Relaxed structures: amorphous Fe70Si20Ta10

A learned potential made each cell by melting and quenching, and DFT then relaxed it at 0 K.

A cell of the glass, with its volume free (Fe70Si20Ta10), relaxed in r2SCAN:
100
Lattice="10.7557 0 0 0 10.7557 0 0 0 10.7557" pbc="T T T"
Fe 4.589 1.85 0.023
Fe 4.263 5.854 0.1
Si 2.798 7.734 0.098
Ta 1.369 10.086 0.105
Si 4.099 10.145 0.221
Fe 8.617 1.777 0.345
Fe 6.571 0.38 0.404
Fe 6.569 6.497 0.625
Fe 9.332 10.089 0.839
Fe 3.391 3.808 0.999
Fe 8.695 7.49 1.115
Fe 0.08 1.328 1.238
Fe 6.7 3.168 1.153
Fe 0.53 7.756 1.415
Fe 10.288 5.361 1.74
Si 0.974 3.446 1.763
Fe 4.831 7.83 1.805
Ta 2.607 1.331 2.046
Fe 7.048 9.414 1.994
Fe 2.784 6.271 2.082
Fe 2.924 9.244 2.054
Si 7.8 5.212 2.214
Fe 4.97 0.142 2.284
Fe 9.161 3.091 2.305
Fe 5.22 5.083 2.293
Si 4.757 2.682 2.541
Si 7.141 1.242 2.638
Fe 9.307 0.577 2.859
Fe 0.742 10.154 2.936
Fe 9.308 8.946 3.07
Fe 7.014 7.379 3.196
Si 0.944 6.389 3.52
Fe 9.355 6.653 3.524
Fe 6.706 3.38 3.582
Ta 2.639 4.092 3.628
Fe 0.494 1.803 3.924
Fe 10.752 4.248 3.918
Fe 5.053 9.156 3.924
Fe 4.361 6.684 3.983
Fe 2.463 8.219 4.109
Si 3.095 10.502 4.118
Fe 8.538 4.602 4.431
Fe 7.295 10.125 4.418
Si 6.331 5.509 4.532
Ta 5.251 1.25 4.703
Fe 8.543 2.08 4.67
Fe 0.205 8.297 4.798
Fe 4.66 3.847 5.041
Fe 9.627 10.501 5.13
Fe 2.666 1.859 5.201
Si 8.656 8.213 5.263
Fe 6.308 7.859 5.443
Fe 2.503 6.059 5.491
Fe 1.286 10.353 5.648
Fe 10.432 5.977 5.719
Si 1.01 3.667 5.905
Fe 6.821 3.525 6.046
Fe 3.858 8.366 6.148
Fe 5.593 10.094 6.327
Fe 4.978 5.999 6.389
Fe 10.644 1.623 6.477
Fe 9.368 3.701 6.509
Ta 7.856 6.135 6.662
Fe 3.066 4.062 6.819
Si 1.601 7.877 6.816
Ta 7.503 1.161 6.87
Si 3.374 10.707 6.916
Fe 4.676 1.881 7.28
Fe 10.001 7.763 7.296
Fe 7.793 9.18 7.377
Fe 2.056 1.854 7.519
Si 9.738 10.533 7.544
Fe 1.103 5.585 7.61
Fe 5.214 4.071 7.744
Fe 5.726 8.017 7.766
Fe 1.231 9.993 8.034
Fe 7.495 4.211 8.374
Fe 9.705 5.153 8.434
Ta 3.43 6.4 8.354
Si 0.57 3.377 8.48
Fe 9.038 2.49 8.652
Fe 3.292 8.991 8.773
Ta 5.592 10.506 8.808
Si 6.008 5.997 8.954
Fe 8.08 6.978 9.138
Si 3.366 3.487 9.201
Fe 1.165 7.65 9.173
Fe 8.201 0.222 9.32
Fe 3.004 0.683 9.303
Fe 10.723 1 9.431
Si 6.681 2.155 9.369
Ta 9.83 8.881 9.545
Fe 5.142 8.045 10.093
Fe 5.54 4.052 10.173
Si 7.324 8.941 10.28
Ta 1.631 5.268 10.436
Si 10.08 6.367 10.36
Fe 1.74 2.352 10.453
Fe 10.262 3.526 10.62
Fe 8.188 4.692 10.665

A cell of the glass, with its volume free (Fe70Si20Ta10), relaxed in r2SCAN:
100
Lattice="10.7643 0 0 0 10.7643 0 0 0 10.7643" pbc="T T T"
Fe 8.697 4.511 0.051
Fe 4.464 10.616 0.059
Ta 2.014 3.335 0.368
Fe 1.711 7.659 0.446
Fe 7.411 7.992 0.454
Fe 9.739 8.707 0.492
Si 4.426 2.309 0.692
Si 10.561 6.255 0.669
Fe 6.321 1.027 0.946
Fe 4.563 4.7 1.017
Si 0.972 9.93 1.306
Si 7.953 10.122 1.34
Fe 3.879 6.987 1.42
Fe 2.712 0.84 1.496
Ta 8.368 2.337 1.47
Fe 3.253 9.265 1.607
Fe 10.464 4.035 1.694
Fe 1.859 5.354 1.815
Fe 5.761 9.402 1.834
Fe 0.45 1.642 1.866
Fe 8.62 6.367 2.005
Fe 6.097 6.936 2.141
Fe 6.898 4.507 2.187
Fe 10.732 7.944 2.55
Fe 9.818 10.522 2.548
Fe 3.132 3.279 2.649
Fe 5.545 2.597 2.939
Si 2.239 7.19 3.125
Fe 7.268 0.608 3.195
Fe 7.99 8.491 3.165
Fe 4.362 0.342 3.374
Si 0.006 5.723 3.421
Ta 4.406 5.464 3.476
Si 4.291 8.406 3.494
Si 9.624 1.779 3.624
Fe 8.964 4.287 3.691
Si 2.176 1.545 3.82
Fe 0.708 3.384 3.866
Ta 1.893 9.698 3.916
Si 7.251 5.947 4.028
Si 9.927 9.234 4.396
Si 6.347 9.75 4.44
Fe 7.601 2.516 4.496
Fe 2.144 5.17 4.768
Fe 9.14 6.958 4.948
Fe 0.734 7.464 4.938
Fe 5.797 7.482 4.918
Fe 6.021 4.064 4.979
Fe 3.704 3.101 5.112
Fe 0.312 0.636 5.259
Fe 3.078 7.336 5.425
Fe 8.524 0.312 5.461
Fe 10.676 5.007 5.721
Fe 4.366 9.529 5.66
Fe 2.906 0.609 5.792
Si 9.725 2.811 5.76
Ta 5.66 1.112 5.974
Fe 8.251 4.647 6.007
Si 4.498 5.546 6.1
Fe 1.354 2.715 6.184
Fe 7.638 8.64 6.27
Fe 6.709 6.209 6.61
Fe 2.11 9.081 6.716
Ta 10.25 9.121 6.847
Fe 7.662 2.538 7.03
Fe 0.755 6.679 7.121
Fe 5.425 3.681 7.284
Fe 4.715 7.713 7.259
Si 9.064 6.634 7.442
Fe 3.52 2.154 7.462
Ta 2.477 4.826 7.462
Fe 7.871 0.224 7.825
Fe 1.586 0.37 7.791
Si 6.067 9.582 7.833
Ta 10.031 1.315 7.882
Fe 9.883 4.097 7.994
Fe 3.862 10.287 8.066
Fe 7.454 4.82 8.536
Fe 2.604 7.479 8.52
Si 1.373 2.756 8.626
Fe 4.962 5.744 8.674
Fe 6.831 7.379 8.731
Fe 8.584 8.938 8.874
Ta 5.712 1.46 8.984
Fe 0.18 7.561 9.245
Si 10.755 9.881 9.246
Si 8.158 2.527 9.373
Fe 4.115 3.622 9.398
Fe 0.724 5.186 9.519
Fe 3.088 1.349 9.671
Fe 8.815 6.625 9.852
Fe 2.302 9.68 9.963
Ta 4.673 8.08 10.138
Fe 6.72 9.958 10.067
Fe 2.95 5.765 10.232
Fe 0.829 0.931 10.329
Fe 10.324 2.872 10.267
Fe 9.056 0.465 10.351
Si 6.546 5.807 10.73
Fe 6.408 3.37 10.754

A cell of the glass, with its volume free (Fe70Si20Ta10), relaxed in r2SCAN:
100
Lattice="10.7648 0 0 0 10.7648 0 0 0 10.7648" pbc="T T T"
Fe 10.145 8.939 0.144
Ta 7.506 9.313 0.176
Fe 7.476 6.899 0.287
Si 5.318 2.659 0.358
Si 1.357 7.304 0.446
Si 5.313 7.477 0.406
Fe 0.528 0.561 0.517
Fe 0.935 4.842 0.481
Fe 8.58 0.803 0.745
Fe 3.448 6.051 0.753
Fe 8.656 4.909 0.901
Ta 10.046 2.894 1.013
Si 5.297 10.519 1.226
Ta 2.321 2.504 1.548
Fe 3.577 8.514 1.624
Fe 2.849 0.045 1.757
Fe 7.201 2.868 1.873
Fe 4.538 4.146 1.884
Fe 0.919 9.088 1.952
Si 6.556 5.451 2.197
Ta 8.695 7.217 2.374
Fe 9.507 9.854 2.388
Si 2.159 4.908 2.471
Fe 4.835 1.84 2.645
Fe 10.531 5.461 2.644
Fe 6.245 8.261 2.601
Fe 2.074 7.188 2.857
Si 0.775 0.658 3
Ta 7.262 0.134 3.082
Fe 9.418 1.681 3.084
Fe 8.512 4.355 3.363
Fe 4.646 10.359 3.427
Fe 0.693 3.166 3.484
Ta 4.243 5.922 3.7
Fe 2.129 9.681 3.911
Fe 2.891 1.292 4.038
Si 3.423 3.517 4.031
Fe 5.998 3.608 4.002
Fe 4.277 8.27 4.008
Ta 0.008 8.129 4.243
Fe 6.651 6.504 4.403
Fe 8.108 8.706 4.44
Fe 1.155 5.589 4.602
Fe 9.857 10.556 4.756
Fe 7.989 2.204 4.857
Si 5.653 1.061 5.004
Fe 9.081 6.487 4.992
Si 2.435 7.582 5.229
Si 10.253 2.101 5.393
Fe 10.033 4.351 5.354
Fe 5.976 9.262 5.452
Si 7.627 4.592 5.62
Fe 1.332 0.796 5.831
Fe 1.745 3.248 5.794
Si 7.731 10.698 5.833
Ta 3.57 10.18 5.911
Fe 3.966 2.276 6.027
Fe 4.75 4.56 6.049
Fe 4.843 7.03 6.202
Fe 0.975 9.338 6.436
Fe 6.424 2.757 6.539
Fe 2.645 5.553 6.518
Si 7.284 7.44 6.636
Fe 0.49 6.95 6.667
Fe 9.373 8.732 6.671
Fe 9.552 0.555 7.065
Si 0.479 4.702 7.34
Fe 9.158 5.894 7.369
Fe 8.707 3.386 7.541
Fe 2.765 7.719 7.517
Fe 5.277 0.509 7.57
Fe 0.307 2.401 7.631
Si 2.648 1.438 7.742
Fe 6.503 5.128 7.696
Si 4.927 8.831 7.706
Fe 7.143 9.701 8.019
Si 7.496 1.393 8.129
Fe 2.573 3.776 8.132
Fe 2.923 9.896 8.401
Ta 5.04 3.005 8.561
Fe 4.211 5.654 8.581
Fe 0.812 0.143 8.806
Fe 0.577 8.261 8.832
Fe 6.146 7.225 8.915
Fe 8.527 7.776 8.857
Si 9.346 9.987 8.969
Fe 1.652 5.91 9.128
Fe 9.604 1.591 9.45
Fe 10.146 4.143 9.445
Si 8.064 5.34 9.393
Fe 1.26 2.57 9.849
Fe 3.356 7.728 9.752
Fe 5.002 9.578 9.868
Fe 6.388 0.832 10.089
Fe 7.639 3.032 10.075
Ta 3.491 0.98 10.156
Fe 3.361 4.006 10.381
Fe 10.033 6.481 10.351
Fe 5.901 4.982 10.561
Fe 2.012 9.556 10.57

A cell of the glass, with its volume free (Fe70Si20Ta10), relaxed in r2SCAN:
100
Lattice="10.7608 0 0 0 10.7608 0 0 0 10.7608" pbc="T T T"
Fe 10.069 3.729 0.067
Si 6.105 4.284 0.312
Fe 9.014 9.632 0.293
Fe 2.88 9.174 0.486
Fe 4.895 7.97 0.713
Fe 0.512 9.403 0.673
Fe 7.833 2.752 0.809
Fe 4.251 5.645 0.781
Fe 5.595 10.267 0.75
Fe 9.977 1.113 0.859
Fe 6.551 6.497 1.242
Fe 4.054 3.384 1.319
Fe 8.539 5.222 1.525
Ta 1.375 2.655 1.581
Fe 2.456 6.952 1.632
Ta 3.644 0.883 1.754
Fe 0.536 5.094 1.761
Ta 10.306 7.32 1.918
Fe 8.023 8.286 1.978
Fe 7.782 0.572 2.284
Si 9.757 3.28 2.288
Si 5.953 2.182 2.408
Fe 1.29 0.079 2.501
Fe 5.753 4.704 2.748
Fe 3.763 9.227 2.692
Si 5.974 8.804 2.759
Fe 9.785 9.844 2.782
Fe 3.019 4.705 2.959
Fe 4.523 6.867 2.96
Fe 1.484 8.547 3.132
Fe 7.764 3.496 3.289
Fe 9.686 5.355 3.762
Si 2.409 2.057 3.916
Fe 0.796 3.887 3.918
Ta 7.269 6.63 3.902
Ta 10.205 1.44 4.038
Fe 1.484 6.281 3.953
Fe 7.709 9.56 4.113
Ta 5.214 0.313 4.2
Fe 4.761 3.124 4.335
Fe 2.739 10.425 4.477
Fe 7.499 1.54 4.611
Fe 10.074 7.659 4.656
Si 3.34 7.991 4.735
Si 0.409 9.738 4.725
Fe 4.611 5.693 5.008
Fe 5.616 8.433 5.198
Fe 6.817 4.113 5.333
Si 9.403 3.474 5.518
Si 2.758 4.247 5.48
Fe 9.167 10.501 5.717
Fe 8.707 5.721 5.937
Fe 3.355 1.942 6.021
Fe 0.508 5.333 5.988
Si 1.372 0.593 6.077
Fe 0.945 2.844 6.058
Fe 1.53 7.909 6.134
Fe 8.121 8.235 6.134
Fe 6.794 10.5 6.241
Si 5.692 1.851 6.351
Fe 6.293 6.446 6.526
Fe 7.993 1.904 6.998
Fe 5.004 4.136 6.966
Ta 4.033 10.27 6.961
Si 10.146 7.178 7.086
Fe 3.962 7.719 7.118
Fe 0.097 9.529 7.212
Fe 10.258 1.389 7.358
Si 7.443 4.689 7.639
Si 6.292 8.628 7.63
Si 3.397 5.589 7.833
Fe 2.262 3.511 7.932
Ta 10.129 4.273 8.097
Fe 1.31 6.553 8.18
Fe 8.413 10.163 8.248
Fe 1.987 0.873 8.257
Fe 4.3 2 8.273
Fe 8.137 6.959 8.279
Fe 6.121 0.316 8.581
Fe 2.052 9.168 8.81
Fe 6.501 3.048 8.946
Ta 5.768 6.303 9.221
Fe 8.836 2.146 9.291
Fe 10.035 8.295 9.267
Fe 4.637 8.897 9.263
Si 10.58 10.716 9.344
Fe 0.566 2.341 9.503
Fe 4.277 4.141 9.551
Fe 3.305 7.019 9.731
Fe 3.796 0.183 9.797
Fe 8.068 4.846 9.916
Fe 6.961 8.874 9.961
Fe 10.197 5.922 10.061
Si 2.917 2.364 10.191
Ta 1.821 4.812 10.251
Si 1.175 7.427 10.433
Si 7.546 0.583 10.505
Fe 5.457 1.865 10.71
Si 8.372 7.175 10.691
Fe 1.614 0.515 10.758
